Relaxed surfaces of Ba12H5F19 (P-42m)

Miller indices refer to the conventional cell with roughly a = 6.2 Å, c = 18.7 Å. A slab's termination, or an adsorbate's site, needn't be the most stable one. Unless it was free, the lattice is the bulk crystal's, which may come from another functional.

A (113) slab (36 Ba, 57 F and 15 H atoms), relaxed in r2SCAN with the first 36 atoms held:
108
Lattice="8.7934 0 0 4.3967 22.8525 0 0 0 24.8208" pbc="T T F"
F 4.397 2.544 11.513
H 8.793 2.544 11.513
F 2.198 6.343 11.505
F 6.595 6.343 11.505
F 4.397 10.13 11.49
F 8.793 10.13 11.491
H 6.595 13.971 11.513
H 10.992 13.971 11.513
F 4.397 17.811 11.535
F 8.793 17.811 11.535
F 6.595 21.598 11.52
F 10.992 21.598 11.52
Ba 4.397 0.012 12.399
Ba 2.212 3.815 12.411
Ba 6.582 3.815 12.411
Ba 4.397 7.605 12.394
Ba 8.793 7.601 12.399
Ba 2.197 11.383 12.376
Ba 6.596 11.383 12.376
Ba 4.397 15.29 12.444
Ba 8.793 15.289 12.446
Ba 6.598 19.069 12.424
Ba 10.989 19.069 12.424
Ba 4.397 22.849 12.42
F 2.198 1.275 13.308
F 6.595 1.275 13.308
F 4.397 5.083 13.307
F 8.793 5.067 13.296
F 2.198 8.861 13.285
F 6.595 8.861 13.285
H 4.397 12.702 13.308
H 8.793 12.702 13.308
F 6.595 16.542 13.33
F 10.992 16.542 13.33
F 4.397 20.32 13.309
F 8.793 20.337 13.32
H 4.397 5.074 7.883
H 6.594 16.531 7.938
H 10.992 16.531 7.938
F 2.195 1.277 8.077
F 6.598 1.277 8.077
F 8.793 5.086 8.077
F 2.192 8.874 8.065
F 6.601 8.874 8.065
F 4.397 12.655 8.061
F 8.793 12.666 8.059
F 4.397 20.363 8.088
F 8.793 20.364 8.09
Ba 8.793 2.552 8.837
Ba 4.397 10.125 8.841
Ba 8.793 10.141 8.843
Ba 6.594 13.913 8.809
Ba 10.993 13.913 8.809
Ba 4.397 2.518 8.86
Ba 2.177 6.353 8.855
Ba 6.617 6.353 8.855
Ba 4.397 17.848 8.875
Ba 8.793 17.85 8.873
Ba 6.59 21.612 8.868
Ba 10.996 21.612 8.868
F 4.397 7.581 9.741
F 2.201 11.399 9.734
F 6.593 11.399 9.734
H 4.397 15.256 9.747
H 8.793 15.256 9.748
F 4.397 0.008 9.759
F 8.793 0.029 9.772
F 2.215 3.819 9.751
F 6.579 3.819 9.751
F 8.793 7.619 9.757
F 6.595 19.071 9.769
F 10.992 19.071 9.769
H 4.397 0.01 15.061
F 8.793 0.01 15.067
F 2.198 3.8 15.053
F 6.595 3.8 15.053
F 4.397 7.599 15.053
F 8.793 7.599 15.053
H 2.198 11.415 15.075
H 6.595 11.415 15.075
F 4.397 15.275 15.088
F 8.793 15.275 15.088
F 6.595 19.066 15.074
F 10.992 19.066 15.074
Ba 8.793 5.058 15.949
Ba 2.199 8.822 15.946
Ba 6.594 8.822 15.946
Ba 2.188 1.28 15.963
Ba 6.606 1.28 15.963
Ba 4.397 5.055 15.957
Ba 4.397 12.76 16.011
Ba 8.793 12.761 16.012
Ba 6.594 16.542 15.98
Ba 10.993 16.542 15.98
Ba 4.397 20.334 15.962
Ba 8.793 20.32 15.975
F 4.397 2.528 16.742
F 2.199 6.306 16.733
F 6.595 6.306 16.733
F 6.599 21.599 16.747
F 10.988 21.599 16.747
F 8.793 2.547 16.765
F 6.594 14.012 16.762
F 10.992 14.012 16.762
F 4.397 17.807 16.767
F 8.793 17.794 16.775
H 4.397 10.14 16.884
H 8.793 10.14 16.884

A (112) slab (36 Ba, 57 F and 15 H atoms), relaxed in r2SCAN with the first 48 atoms held:
108
Lattice="8.7934 0 0 0 20.6296 0 0 0 28.3781" pbc="T T F"
F 0 6.567 11.877
H 4.397 6.567 11.877
Ba 0 11.703 11.864
Ba 4.397 11.701 11.87
H 0 16.881 11.877
H 4.397 16.881 11.877
F 2.198 2.827 12.546
F 6.595 2.827 12.546
Ba 2.185 7.975 12.541
Ba 6.608 7.975 12.541
F 2.198 13.096 12.524
F 6.595 13.096 12.524
Ba 0 4.227 13.19
Ba 4.397 4.216 13.214
F 0 9.379 13.202
F 4.397 9.361 13.194
F 0 19.73 13.22
F 4.397 19.73 13.219
Ba 2.195 0.494 13.876
Ba 6.598 0.494 13.876
F 2.198 5.63 13.866
F 6.595 5.63 13.866
H 2.198 15.944 13.866
H 6.595 15.944 13.866
F 0 1.898 14.538
F 4.397 1.88 14.529
F 0 12.159 14.512
F 4.397 12.159 14.512
Ba 0 17.405 14.555
Ba 4.397 17.406 14.554
F 2.198 8.432 15.186
F 6.595 8.432 15.186
Ba 2.197 13.546 15.166
Ba 6.596 13.546 15.166
F 2.198 18.793 15.208
F 6.595 18.793 15.208
Ba 0 9.827 15.847
Ba 4.397 9.829 15.841
H 0 4.693 15.855
F 4.397 4.693 15.855
H 0 15.007 15.855
H 4.397 15.007 15.855
F 2.198 0.953 16.523
F 6.595 0.953 16.523
Ba 2.212 6.101 16.518
Ba 6.582 6.101 16.518
F 2.198 11.222 16.501
F 6.595 11.222 16.501
H 0 8.299 7.798
F 4.397 8.33 8.015
F 2.199 4.668 8.711
F 6.594 4.668 8.711
Ba 2.226 9.704 8.702
Ba 6.567 9.704 8.702
Ba 4.397 6.016 9.242
Ba 0 5.997 9.275
F 0 10.891 9.294
F 4.397 10.993 9.267
F 0 0.985 9.375
F 4.397 0.984 9.373
Ba 2.202 2.328 9.943
Ba 6.591 2.328 9.943
F 2.181 7.454 9.928
F 6.612 7.454 9.928
H 2.198 17.85 9.872
H 6.595 17.85 9.872
F 0 3.721 10.598
F 4.397 3.741 10.608
Ba 0 19.275 10.593
Ba 4.397 19.273 10.596
F 0 14.1 10.712
F 4.397 14.105 10.726
F 2.206 10.262 11.22
F 6.587 10.262 11.22
Ba 2.199 15.409 11.203
Ba 6.595 15.409 11.203
F 2.199 0.014 11.27
F 6.595 0.014 11.27
Ba 0 2.35 17.168
Ba 4.397 2.362 17.155
F 0 7.537 17.166
F 4.397 7.553 17.174
F 0 17.863 17.154
F 4.397 17.863 17.154
F 2.193 3.694 17.66
F 6.6 3.694 17.66
H 2.198 14.086 17.81
H 6.596 14.086 17.81
Ba 2.2 19.276 17.822
Ba 6.594 19.276 17.822
F 4.397 0 18.405
F 0 20.617 18.414
F 0 10.343 18.455
F 4.397 10.347 18.454
Ba 0 15.579 18.496
Ba 4.397 15.578 18.496
F 2.199 16.916 19.041
F 6.594 16.916 19.041
F 2.203 6.823 19.111
F 6.591 6.823 19.111
Ba 2.198 11.735 19.121
Ba 6.596 11.735 19.121
Ba 0 8.085 19.68
Ba 4.397 8.094 19.688
H 0 13.152 19.825
H 4.397 13.152 19.826
F 2.196 9.443 20.382
F 6.597 9.443 20.382

A (111) slab (36 Ba, 57 F and 15 H atoms), relaxed in r2SCAN with the first 36 atoms held:
108
Lattice="8.7934 0 0 4.3967 19.1726 0 0 0 27.9303" pbc="T T F"
H 4.397 8.074 12.18
F 8.793 8.074 12.18
H 6.595 17.66 12.18
H 10.992 17.66 12.18
Ba 8.793 0.06 12.549
Ba 6.608 9.589 12.536
Ba 10.979 9.589 12.536
Ba 4.397 0.06 12.551
F 2.198 1.553 12.902
F 6.595 1.553 12.902
F 4.397 11.08 12.888
F 8.793 11.1 12.892
F 2.198 4.555 13.609
F 6.595 4.555 13.609
F 4.397 14.091 13.597
F 8.793 14.091 13.597
Ba 8.793 6.058 13.949
Ba 6.596 15.584 13.949
Ba 10.991 15.584 13.949
Ba 4.397 6.052 13.975
F 2.198 7.57 14.319
F 6.595 7.57 14.319
H 4.397 17.156 14.319
H 8.793 17.156 14.319
F 4.397 1.048 15.041
F 8.793 1.049 15.041
F 6.595 10.585 15.03
F 10.992 10.585 15.03
Ba 2.195 2.548 15.395
Ba 6.598 2.548 15.395
Ba 4.397 12.088 15.381
Ba 8.793 12.086 15.387
F 4.397 4.04 15.746
F 6.595 13.587 15.737
F 10.992 13.587 15.737
F 8.793 4.059 15.751
H 8.793 8.975 7.797
H 6.595 18.602 7.828
H 10.992 18.602 7.828
F 4.397 9.056 8.013
Ba 4.397 0.997 8.374
Ba 8.793 1 8.376
Ba 6.567 10.525 8.394
Ba 11.019 10.525 8.394
F 2.2 2.325 8.682
F 6.593 2.325 8.682
F 8.793 11.835 8.703
F 4.397 11.929 8.658
F 2.2 5.681 9.473
F 6.593 5.681 9.473
F 4.397 15.262 9.49
F 8.793 15.251 9.476
Ba 4.397 7.045 9.711
Ba 8.793 7.032 9.743
Ba 6.596 16.595 9.706
Ba 10.991 16.595 9.706
H 4.397 18.238 10.05
F 2.179 8.608 10.072
F 6.614 8.608 10.072
H 8.793 18.236 10.05
F 4.397 2.029 10.739
F 8.793 2.03 10.74
F 6.587 11.58 10.743
F 11 11.58 10.743
Ba 8.793 13.12 11.047
Ba 2.203 3.57 11.058
Ba 6.59 3.57 11.058
Ba 4.397 13.127 11.053
F 4.397 5.047 11.486
F 8.793 5.025 11.479
F 6.598 14.591 11.469
F 10.989 14.591 11.469
F 4.397 7.092 16.444
H 8.793 7.093 16.44
H 6.595 16.661 16.475
H 10.991 16.661 16.475
Ba 2.209 8.563 16.871
Ba 6.585 8.563 16.871
Ba 4.397 18.213 16.922
Ba 8.793 18.215 16.922
F 2.198 0.568 17.209
F 6.595 0.568 17.209
F 4.397 10.119 17.187
F 8.793 10.101 17.185
F 2.198 3.534 17.849
F 6.595 3.534 17.849
F 4.397 13.076 17.845
F 8.793 13.072 17.847
Ba 4.397 5.08 18.186
Ba 8.793 5.07 18.201
Ba 6.595 14.582 18.201
Ba 10.991 14.582 18.201
F 2.194 6.443 18.45
F 6.599 6.443 18.45
H 4.397 16.034 18.588
H 8.793 16.034 18.586
F 4.397 0.29 19.267
F 8.793 0.291 19.264
F 6.591 9.776 19.256
F 10.995 9.776 19.256
Ba 4.397 11.162 19.534
Ba 8.793 11.152 19.53
Ba 2.199 1.651 19.554
Ba 6.594 1.651 19.554
F 6.597 12.613 19.941
F 10.99 12.613 19.941
F 4.397 3.128 19.956
F 8.793 3.118 19.972

A (110) slab (36 Ba, 57 F and 15 H atoms), relaxed in r2SCAN with the first 72 atoms held:
108
Lattice="8.7934 0 0 0 18.6617 0 0 0 31.1894" pbc="T T F"
H 2.198 0 12.298
H 6.595 0 12.298
Ba 0 1.615 12.299
Ba 4.397 1.615 12.297
F 2.198 3.149 12.298
F 6.595 3.149 12.298
F 2.198 6.233 12.298
F 6.595 6.233 12.298
Ba 0 7.774 12.311
Ba 4.397 7.774 12.284
F 2.198 9.331 12.298
F 6.595 9.331 12.298
F 2.198 12.428 12.298
F 6.595 12.428 12.298
Ba 0 13.972 12.295
Ba 4.397 13.972 12.301
F 2.198 15.512 12.298
F 6.595 15.512 12.298
H 0 0 14.496
H 4.397 0 14.496
F 0 3.149 14.496
F 4.397 3.149 14.496
Ba 2.201 4.69 14.496
Ba 6.592 4.69 14.496
F 0 6.222 14.496
F 4.397 6.242 14.496
F 0 9.331 14.496
H 4.397 9.331 14.496
Ba 2.185 10.887 14.496
Ba 6.608 10.887 14.496
F 0 12.44 14.496
F 4.397 12.42 14.496
F 0 15.513 14.496
F 4.397 15.513 14.496
Ba 2.197 17.046 14.496
Ba 6.596 17.046 14.496
H 2.198 0 16.694
H 6.595 0 16.694
Ba 0 1.615 16.693
Ba 4.397 1.615 16.695
F 2.198 3.149 16.694
F 6.595 3.149 16.694
F 2.198 6.233 16.694
F 6.595 6.233 16.694
Ba 0 7.774 16.681
Ba 4.397 7.774 16.708
F 2.198 9.331 16.694
F 6.595 9.331 16.694
F 2.198 12.428 16.694
F 6.595 12.428 16.694
Ba 0 13.972 16.697
Ba 4.397 13.972 16.691
F 2.198 15.512 16.694
F 6.595 15.512 16.694
H 0 0 18.893
H 4.397 0 18.893
F 0 3.149 18.893
F 4.397 3.149 18.893
Ba 2.195 4.69 18.893
Ba 6.598 4.69 18.893
F 0 6.242 18.893
F 4.397 6.222 18.893
H 0 9.331 18.893
F 4.397 9.331 18.893
Ba 2.212 10.887 18.893
Ba 6.582 10.887 18.893
F 0 12.42 18.893
F 4.397 12.44 18.893
F 0 15.513 18.893
F 4.397 15.513 18.893
Ba 2.199 17.046 18.893
Ba 6.594 17.046 18.893
H 2.199 0.026 7.894
H 6.595 0.026 7.894
Ba 0 1.637 8.05
Ba 4.397 1.639 8.05
F 2.198 3.084 8.026
F 6.596 3.084 8.026
H 0 0.068 10.085
H 4.397 0.069 10.084
F 0 3.127 10.122
F 4.397 3.127 10.122
Ba 2.199 17.033 10.139
Ba 6.595 17.033 10.139
Ba 2.197 4.716 10.15
Ba 6.597 4.716 10.15
F 0 6.141 10.185
F 4.397 6.133 10.17
F 0 15.646 10.202
F 4.397 15.646 10.205
F 2.195 6.336 20.997
F 6.598 6.336 20.997
Ba 4.397 7.742 21.025
Ba 0 14 21.036
Ba 4.397 13.996 21.04
F 2.2 15.417 21.011
F 6.593 15.417 21.011
Ba 0 7.75 21.062
F 2.222 9.364 21.079
F 6.571 9.364 21.079
F 2.19 12.412 21.06
F 6.603 12.412 21.06
F 0 9.417 23.15
Ba 2.171 10.903 23.114
Ba 6.622 10.903 23.114
F 4.397 12.331 23.134
F 0 12.403 23.187
H 4.397 9.299 23.335
